Relaxed surfaces of WSiFe (F-43m)

Miller indices refer to the conventional cell with roughly a = 5.5 Å. A slab's termination, or an adsorbate's site, needn't be the most stable one. Unless it was free, the lattice is the bulk crystal's, which may come from another functional.

A (111) slab (5 Fe, 5 Si and 5 W atoms), relaxed in r2SCAN with the first 5 atoms held:
15
Lattice="3.8973 0 0 -1.9486 3.3751 0 0 0 29.0594" pbc="T T F"
W 0 2.25 12.143
Si 0 0 13.734
Fe 0 2.25 14.53
W 1.949 1.125 15.325
Si 0 2.25 16.916
Si 0 2.25 7.62
Fe 1.949 1.125 8.214
W 0 0 8.936
Si 1.949 1.125 10.564
Fe 0 0 11.369
Fe 1.949 1.125 17.731
W 0 0 18.492
Si 1.949 1.125 20.152
Fe 0 0 20.881
W 0 2.25 21.647

A (110) slab (8 Fe, 8 Si and 8 W atoms), relaxed in r2SCAN:
24
Lattice="3.8973 0 0 0 5.5115 0 0 0 28.3804" pbc="T T F"
Fe 1.949 1.315 7.434
Si 0 2.719 7.385
W 0 5.423 7.411
Si 1.949 0.024 9.319
W 1.949 2.765 9.284
Fe 0 4.178 9.317
W 0 0.021 11.279
Fe 1.949 1.393 11.266
Si 0 2.774 11.263
Si 1.949 0.018 13.219
W 1.949 2.773 13.212
Fe 0 4.153 13.215
W 0 0.017 15.168
Fe 1.949 1.397 15.166
Si 0 2.774 15.162
Si 1.949 0.018 17.117
W 1.949 2.777 17.102
Fe 0 4.149 17.115
W 0 0.01 19.097
Fe 1.949 1.422 19.064
Si 0 2.78 19.061
Fe 0 4.071 20.946
W 1.949 2.667 20.969
Si 1.949 5.475 20.996

A (331) slab (10 Fe, 10 Si and 10 W atoms), relaxed in r2SCAN with the first 12 atoms held:
30
Lattice="3.8973 0 0 1.9486 8.4939 0 0 0 26.7521" pbc="T T F"
Si 3.897 3.576 11.163
Fe 1.949 2.235 11.479
W 3.897 0.894 11.796
Si 1.949 6.706 12.428
Fe 3.897 5.365 12.744
W 1.949 4.023 13.06
Si 1.949 1.341 13.692
Fe 0 0 14.008
W 3.897 7.153 14.324
Si 3.897 4.47 14.957
Fe 1.949 3.129 15.273
W 3.897 1.788 15.589
Si 3.897 2.424 7.633
Fe 1.949 1.199 7.795
W 1.949 8.321 8.076
Si 1.949 5.764 8.66
Fe 3.897 4.444 8.95
W 1.949 3.126 9.201
Si 1.949 0.444 9.921
Fe 1.949 7.609 10.224
W 3.897 6.245 10.514
Si 1.949 7.613 16.244
Fe 3.897 6.299 16.546
W 1.949 4.929 16.856
Si 1.949 2.188 17.503
Fe 3.897 0.882 17.8
W 3.897 7.981 18.115
Si 3.897 5.321 18.741
Fe 1.949 3.935 18.973
W 3.897 2.663 19.319

A (100) slab (12 Fe, 12 Si and 12 W atoms), relaxed in r2SCAN with the first 12 atoms held:
36
Lattice="5.5115 0 0 0 5.5115 0 0 0 29.8968" pbc="T T F"
Fe 4.134 1.378 12.882
Fe 1.378 4.134 12.882
W 0 0 14.259
Si 2.756 0 14.259
Si 0 2.756 14.259
W 2.756 2.756 14.259
Fe 1.378 1.378 15.637
Fe 4.134 4.134 15.637
Si 0 0 17.015
W 2.756 0 17.015
W 0 2.756 17.015
Si 2.756 2.756 17.015
Fe 4.134 1.378 7.456
Fe 1.378 4.134 7.458
Si 2.756 0 8.709
Si 0 2.756 8.709
W 0 0 8.755
W 2.756 2.755 8.755
Fe 1.378 1.378 10.144
Fe 4.134 4.134 10.144
Si 0 0 11.503
W 2.756 0 11.486
W 0 2.756 11.486
Si 2.756 2.756 11.503
Fe 4.134 1.378 18.401
Fe 1.378 4.134 18.426
W 5.506 0.006 19.779
Si 0.001 2.757 19.765
W 2.761 2.75 19.779
Si 2.754 5.51 19.765
Fe 1.378 1.378 21.16
Fe 4.134 4.134 21.16
W 3.125 0.369 22.373
W 5.143 2.387 22.373
Si 2.53 2.981 22.528
Si 0.225 5.286 22.528
